Relaxed point defects in Mg5Al2Te8 (I-4m2)

Each is one defect in a periodic cell, named by the atoms that it adds and removes. Nearby atoms may have rearranged, and its site needn't be the most stable one. Unless it was free, the lattice is the bulk crystal's, which may come from another functional.

Al in place of one Te atom (Al9Mg20Te31, charge -1), loosely relaxed in r2SCAN+rVV10:
60
Lattice="8.9387 8.9387 0 -8.9387 8.9387 0 0 8.9387 12.2976" pbc="T T T"
Al 0.12 4.412 0.009
Al 4.454 8.94 0.17
Al -4.759 9.081 0.195
Te -2.274 8.961 1.222
Al -7.123 9.245 1.182
Te 2.119 8.996 1.313
Te 6.766 8.885 1.369
Te -2.113 4.429 1.524
Te -2.114 13.376 1.504
Te 2.155 13.373 1.476
Te 2.231 4.652 1.592
Mg 1.911 15.934 2.666
Mg -2.433 6.868 2.983
Mg -2.362 11.005 3.043
Mg -6.489 11.119 2.965
Mg 2.303 6.955 3.141
Mg 6.667 11.033 3.109
Mg 2.367 11.081 3.09
Mg -2.372 15.69 3.11
Te 4.189 15.78 4.491
Te -0.089 6.632 4.599
Te 0.006 11.222 4.619
Te 0.073 20.246 4.625
Te -0.068 15.461 4.686
Te 4.505 11.199 4.827
Te -4.423 11.339 4.855
Te -4.502 15.543 4.861
Al -4.518 8.984 5.938
Al 4.494 8.909 6.052
Mg 0.021 17.874 6.075
Mg -0.007 8.915 6.162
Al -0.045 22.355 6.249
Al 0.018 13.324 6.305
Te 2.352 13.394 7.45
Te 6.563 13.43 7.398
Te -6.672 13.421 7.45
Te -2.357 8.867 7.643
Te 2.331 8.927 7.682
Te -2.181 13.161 7.682
Te -2.283 17.81 7.654
Te 2.329 17.866 7.65
Mg -2.073 20.233 9.109
Mg 2.255 11.291 9.232
Mg -2.133 15.436 9.241
Mg -6.753 15.497 9.248
Mg 2.155 15.508 9.219
Mg 6.809 15.472 9.219
Mg 2.193 20.224 9.191
Mg -1.93 11.025 9.445
Te -4.35 20.099 10.687
Te -4.434 15.731 10.752
Te 4.483 15.761 10.796
Te 4.543 19.989 10.799
Te 0.028 20.012 10.886
Te 0.025 15.579 10.97
Te 0.007 24.598 10.953
Te 0.334 10.893 11.272
Al 0.022 22.282 12.148
Mg -4.436 13.441 12.251
Mg -4.45 22.344 12.274
